Relaxed structures from a DFT study of cyclo[C(C)CCHC(CC)CHCH] adsorbed on Ru(0001) precovered with 9.8 O per nm²

They can include metastable forms and reference structures, such as a clean host or a free molecule. Learned potentials proposed many of the starting structures, and made any amorphous part.

A slab (C9H3O10Ru64), relaxed in rev-vdW-DF2 with the first 32 atoms held:
86
Lattice="10.8425 0 0 -5.4212 9.3898 0 0 0 25" pbc="T T F"
Ru 0 1.565 6
Ru 2.711 1.565 6
Ru 5.421 1.565 6
Ru 8.132 1.565 6
Ru -1.355 3.912 6
Ru 1.355 3.912 6
Ru 4.066 3.912 6
Ru 6.777 3.912 6
Ru -2.711 6.26 6
Ru 0 6.26 6
Ru 2.711 6.26 6
Ru 5.421 6.26 6
Ru -4.066 8.607 6
Ru -1.355 8.607 6
Ru 1.355 8.607 6
Ru 4.066 8.607 6
Ru 1.355 0.783 8.138
Ru 4.066 0.783 8.138
Ru 6.777 0.783 8.138
Ru 9.487 0.783 8.138
Ru 0 3.13 8.138
Ru 2.711 3.13 8.138
Ru 5.421 3.13 8.138
Ru 8.132 3.13 8.138
Ru -1.355 5.477 8.138
Ru 1.355 5.477 8.138
Ru 4.066 5.477 8.138
Ru 6.777 5.477 8.138
Ru -2.711 7.825 8.138
Ru 0 7.825 8.138
Ru 2.711 7.825 8.138
Ru 5.421 7.825 8.138
Ru 5.408 1.54 10.244
Ru 2.732 1.551 10.242
Ru 6.755 3.921 10.229
Ru 2.691 6.285 10.245
Ru 4.028 8.604 10.24
Ru 8.14 1.538 10.271
Ru -0.012 1.577 10.268
Ru -1.328 3.924 10.322
Ru 1.344 3.927 10.254
Ru 4.067 3.901 10.269
Ru -2.704 6.248 10.274
Ru 0.016 6.249 10.261
Ru 5.439 6.262 10.269
Ru -4.061 8.596 10.297
Ru -1.364 8.632 10.256
Ru 1.374 8.607 10.269
Ru 1.355 0.788 12.41
Ru 2.677 3.138 12.411
Ru 5.401 3.214 12.386
Ru 8.102 3.185 12.359
Ru 1.414 5.442 12.439
Ru 4.119 5.413 12.405
Ru -2.765 7.799 12.422
Ru -0.012 7.853 12.425
Ru 9.542 0.75 12.464
Ru 4.042 0.819 12.457
Ru 6.767 0.805 12.499
Ru -1.408 5.468 12.501
Ru 6.712 5.456 12.474
Ru 2.732 7.805 12.494
Ru 5.485 7.811 12.454
Ru -0.094 3.146 12.69
C 8.18 1.605 13.616
O 0.057 6.291 13.581
O -1.431 8.585 13.636
O 0.056 1.446 13.739
O 2.69 1.592 13.66
O 5.393 1.686 13.662
O 1.419 3.936 13.731
O 2.816 6.196 13.66
O 4.13 8.545 13.684
O 1.341 8.602 13.695
O 5.369 4.648 13.782
C 6.702 7.117 13.899
C -1.537 3.623 14.169
C 8.315 2.642 14.578
C -1.714 4.956 14.672
C -3.608 6.415 14.844
H -0.865 5.505 15.085
C -3.017 5.271 15.306
C 7.388 2.937 15.639
H 6.776 2.123 16.03
C 7.145 4.236 16.009
H 6.319 4.48 16.678

A slab (C9H3O10Ru64), relaxed in rev-vdW-DF2 with the first 32 atoms held:
86
Lattice="10.8425 0 0 -5.4212 9.3898 0 0 0 25" pbc="T T F"
Ru 0 1.565 6
Ru 2.711 1.565 6
Ru 5.421 1.565 6
Ru 8.132 1.565 6
Ru -1.355 3.912 6
Ru 1.355 3.912 6
Ru 4.066 3.912 6
Ru 6.777 3.912 6
Ru -2.711 6.26 6
Ru 0 6.26 6
Ru 2.711 6.26 6
Ru 5.421 6.26 6
Ru -4.066 8.607 6
Ru -1.355 8.607 6
Ru 1.355 8.607 6
Ru 4.066 8.607 6
Ru 1.355 0.783 8.138
Ru 4.066 0.783 8.138
Ru 6.777 0.783 8.138
Ru 9.487 0.783 8.138
Ru 0 3.13 8.138
Ru 2.711 3.13 8.138
Ru 5.421 3.13 8.138
Ru 8.132 3.13 8.138
Ru -1.355 5.477 8.138
Ru 1.355 5.477 8.138
Ru 4.066 5.477 8.138
Ru 6.777 5.477 8.138
Ru -2.711 7.825 8.138
Ru 0 7.825 8.138
Ru 2.711 7.825 8.138
Ru 5.421 7.825 8.138
Ru 6.754 3.912 10.243
Ru 4.026 8.604 10.219
Ru 8.139 1.539 10.257
Ru -0.004 1.579 10.261
Ru 2.726 1.571 10.261
Ru 5.418 1.562 10.255
Ru -1.328 3.915 10.315
Ru 1.35 3.904 10.284
Ru 4.077 3.906 10.251
Ru -2.704 6.246 10.272
Ru 0.004 6.256 10.255
Ru 2.706 6.276 10.26
Ru 5.429 6.268 10.272
Ru -4.07 8.608 10.285
Ru -1.355 8.619 10.252
Ru 1.363 8.599 10.269
Ru 8.084 3.176 12.35
Ru 9.557 0.733 12.443
Ru 1.37 0.792 12.407
Ru 5.438 3.171 12.399
Ru 4.114 5.459 12.392
Ru 6.802 5.505 12.385
Ru -2.763 7.807 12.416
Ru -0.026 7.832 12.442
Ru 5.476 7.789 12.417
Ru 4.048 0.783 12.471
Ru 6.77 0.785 12.482
Ru 2.716 3.137 12.514
Ru -1.414 5.458 12.513
Ru 1.375 5.452 12.451
Ru 2.732 7.802 12.476
Ru -0.101 3.128 12.681
C 8.194 1.565 13.589
O 0.023 6.276 13.619
O 0.057 1.432 13.731
O 2.689 1.525 13.696
O 5.435 1.638 13.676
O 1.361 3.939 13.74
O 4.202 3.985 13.699
O 2.798 6.227 13.656
O 4.138 8.533 13.667
O -1.44 8.559 13.66
O 1.346 8.587 13.684
C 6.645 7.083 13.858
C -1.56 3.58 14.164
C 8.331 2.564 14.58
C -1.813 4.91 14.644
C 7.02 6.233 14.749
H -1.021 5.5 15.114
C 7.678 5.133 15.232
C 7.399 2.801 15.647
C 7.066 4.09 15.977
H 6.849 1.952 16.055
H 6.216 4.307 16.625

A slab (C9H3O10Ru64), relaxed in rev-vdW-DF2 with the first 32 atoms held:
86
Lattice="10.8425 0 0 -5.4212 9.3898 0 0 0 25" pbc="T T F"
Ru 0 1.565 6
Ru 2.711 1.565 6
Ru 5.421 1.565 6
Ru 8.132 1.565 6
Ru -1.355 3.912 6
Ru 1.355 3.912 6
Ru 4.066 3.912 6
Ru 6.777 3.912 6
Ru -2.711 6.26 6
Ru 0 6.26 6
Ru 2.711 6.26 6
Ru 5.421 6.26 6
Ru -4.066 8.607 6
Ru -1.355 8.607 6
Ru 1.355 8.607 6
Ru 4.066 8.607 6
Ru 1.355 0.783 8.138
Ru 4.066 0.783 8.138
Ru 6.777 0.783 8.138
Ru 9.487 0.783 8.138
Ru 0 3.13 8.138
Ru 2.711 3.13 8.138
Ru 5.421 3.13 8.138
Ru 8.132 3.13 8.138
Ru -1.355 5.477 8.138
Ru 1.355 5.477 8.138
Ru 4.066 5.477 8.138
Ru 6.777 5.477 8.138
Ru -2.711 7.825 8.138
Ru 0 7.825 8.138
Ru 2.711 7.825 8.138
Ru 5.421 7.825 8.138
Ru 8.121 1.564 10.248
Ru 6.784 3.894 10.222
Ru 5.413 6.297 10.24
Ru 0.005 1.562 10.293
Ru 2.692 1.571 10.265
Ru 5.408 1.561 10.275
Ru -1.357 3.921 10.263
Ru 1.364 3.891 10.28
Ru 4.034 3.897 10.262
Ru -2.68 6.278 10.258
Ru -0.017 6.288 10.254
Ru 2.681 6.275 10.264
Ru -4.053 8.614 10.272
Ru -1.353 8.603 10.257
Ru 1.343 8.606 10.26
Ru 4.047 8.603 10.269
Ru 5.454 3.168 12.346
Ru 6.755 5.423 12.268
Ru 4.13 5.487 12.334
Ru 4.093 0.807 12.425
Ru 6.732 0.824 12.419
Ru 8.072 3.111 12.393
Ru 5.411 7.803 12.408
Ru 1.369 0.785 12.524
Ru 9.477 0.774 12.518
Ru 0.001 3.104 12.492
Ru -1.385 5.464 12.501
Ru 1.334 5.452 12.465
Ru -0.011 7.841 12.484
Ru 2.703 7.81 12.543
Ru 2.806 3.174 12.61
Ru -2.744 7.777 12.55
O 2.809 1.55 13.733
O -0.004 1.56 13.727
O 8.009 1.618 13.689
O -1.432 3.858 13.662
O 1.327 3.909 13.723
C -2.853 6.13 13.746
C 2.751 6.162 13.652
O -0.01 6.267 13.707
O 4.104 8.549 13.72
O -4.133 8.55 13.708
O -1.34 8.669 13.693
O 1.312 8.696 13.695
C 3.981 4.151 14.062
C 7.109 5.301 14.345
C 5.274 3.63 14.482
C 3.567 5.454 14.576
H 5.314 2.661 15.002
C 6.115 4.741 15.074
C 4.213 6 15.752
C 5.477 5.598 16.063
H 3.715 6.804 16.294
H 6.061 6.086 16.846

A slab (C9H3O10Ru64), relaxed in rev-vdW-DF2 with the first 32 atoms held:
86
Lattice="10.8425 0 0 -5.4212 9.3898 0 0 0 25" pbc="T T F"
Ru 0 1.565 6
Ru 2.711 1.565 6
Ru 5.421 1.565 6
Ru 8.132 1.565 6
Ru -1.355 3.912 6
Ru 1.355 3.912 6
Ru 4.066 3.912 6
Ru 6.777 3.912 6
Ru -2.711 6.26 6
Ru 0 6.26 6
Ru 2.711 6.26 6
Ru 5.421 6.26 6
Ru -4.066 8.607 6
Ru -1.355 8.607 6
Ru 1.355 8.607 6
Ru 4.066 8.607 6
Ru 1.355 0.783 8.138
Ru 4.066 0.783 8.138
Ru 6.777 0.783 8.138
Ru 9.487 0.783 8.138
Ru 0 3.13 8.138
Ru 2.711 3.13 8.138
Ru 5.421 3.13 8.138
Ru 8.132 3.13 8.138
Ru -1.355 5.477 8.138
Ru 1.355 5.477 8.138
Ru 4.066 5.477 8.138
Ru 6.777 5.477 8.138
Ru -2.711 7.825 8.138
Ru 0 7.825 8.138
Ru 2.711 7.825 8.138
Ru 5.421 7.825 8.138
Ru 8.131 1.589 10.241
Ru -1.368 3.909 10.247
Ru 6.79 3.926 10.223
Ru -1.368 8.568 10.213
Ru 0.009 1.579 10.317
Ru 2.701 1.559 10.261
Ru 5.426 1.573 10.273
Ru 1.332 3.905 10.251
Ru 4.069 3.921 10.267
Ru -2.74 6.282 10.257
Ru 0.003 6.272 10.294
Ru 2.686 6.256 10.254
Ru 5.436 6.272 10.268
Ru -4.067 8.597 10.262
Ru 1.336 8.593 10.266
Ru 4.079 8.603 10.273
Ru 4.098 0.81 12.384
Ru 6.777 0.768 12.405
Ru 9.507 0.802 12.413
Ru 2.736 3.112 12.389
Ru 5.366 3.089 12.442
Ru 8.065 3.097 12.427
Ru 1.412 5.437 12.409
Ru -1.39 5.525 12.42
Ru 4.062 5.471 12.391
Ru 1.361 0.905 12.531
Ru 0.041 3.14 12.472
Ru 6.737 5.455 12.482
Ru 2.708 7.828 12.502
Ru -2.709 7.876 12.496
Ru 5.435 7.867 12.484
Ru -0.014 7.839 12.557
O 8.143 1.551 13.649
O -1.421 3.916 13.575
C 4.086 2.254 13.726
O 6.694 3.856 13.684
O 2.746 6.17 13.678
O 5.371 6.226 13.675
O -2.743 6.267 13.688
O -4.069 8.707 13.697
O -1.377 8.724 13.72
O 1.345 8.679 13.715
O 4.097 8.675 13.681
C 0.043 6.174 13.796
C 1.745 2.17 14.173
C 0.625 2.953 14.61
C 3.056 2.563 14.655
C 0.406 5.412 14.787
H -0.281 2.445 14.96
C 0.953 4.263 15.28
C 3.18 3.477 15.76
C 2.14 4.31 16.078
H 4.162 3.608 16.219
H 2.286 5.141 16.771

A slab (O10Ru64), relaxed in rev-vdW-DF2 with the first 32 atoms held:
74
Lattice="10.8425 0 0 -5.4212 9.3898 0 0 0 25" pbc="T T F"
Ru 0 1.565 6
Ru 2.711 1.565 6
Ru 5.421 1.565 6
Ru 8.132 1.565 6
Ru -1.355 3.912 6
Ru 1.355 3.912 6
Ru 4.066 3.912 6
Ru 6.777 3.912 6
Ru -2.711 6.26 6
Ru 0 6.26 6
Ru 2.711 6.26 6
Ru 5.421 6.26 6
Ru -4.066 8.607 6
Ru -1.355 8.607 6
Ru 1.355 8.607 6
Ru 4.066 8.607 6
Ru 1.355 0.783 8.138
Ru 4.066 0.783 8.138
Ru 6.777 0.783 8.138
Ru 9.487 0.783 8.138
Ru 0 3.13 8.138
Ru 2.711 3.13 8.138
Ru 5.421 3.13 8.138
Ru 8.132 3.13 8.138
Ru -1.355 5.477 8.138
Ru 1.355 5.477 8.138
Ru 4.066 5.477 8.138
Ru 6.777 5.477 8.138
Ru -2.711 7.825 8.138
Ru 0 7.825 8.138
Ru 2.711 7.825 8.138
Ru 5.421 7.825 8.138
Ru -0.002 1.566 10.307
Ru 2.704 1.572 10.264
Ru 5.419 1.566 10.275
Ru 8.131 1.569 10.264
Ru -1.359 3.911 10.263
Ru 1.357 3.907 10.265
Ru 4.061 3.913 10.265
Ru 6.778 3.911 10.262
Ru -2.713 6.261 10.275
Ru -0.005 6.28 10.253
Ru 2.706 6.263 10.278
Ru 5.418 6.264 10.265
Ru -4.075 8.61 10.264
Ru -1.34 8.598 10.251
Ru 1.335 8.601 10.253
Ru 4.071 8.609 10.265
Ru 5.423 3.152 12.315
Ru 4.085 5.466 12.315
Ru 6.758 5.465 12.314
Ru 4.092 0.816 12.408
Ru 6.749 0.822 12.412
Ru 2.783 3.171 12.422
Ru 8.057 3.173 12.428
Ru -1.403 5.481 12.412
Ru 1.401 5.481 12.407
Ru 5.422 7.742 12.422
Ru -2.727 7.785 12.408
Ru 2.73 7.783 12.408
Ru 1.35 0.786 12.525
Ru 9.495 0.785 12.528
Ru 0.002 3.122 12.528
Ru -0.004 7.828 12.457
O 0.003 6.235 13.633
O -1.374 8.618 13.643
O 1.378 8.617 13.633
O 2.837 1.638 13.674
O 8.01 1.639 13.678
O -1.48 3.981 13.678
O 1.485 3.984 13.676
O -4.066 8.461 13.674
O 4.069 8.459 13.676
O 0.001 1.564 13.76
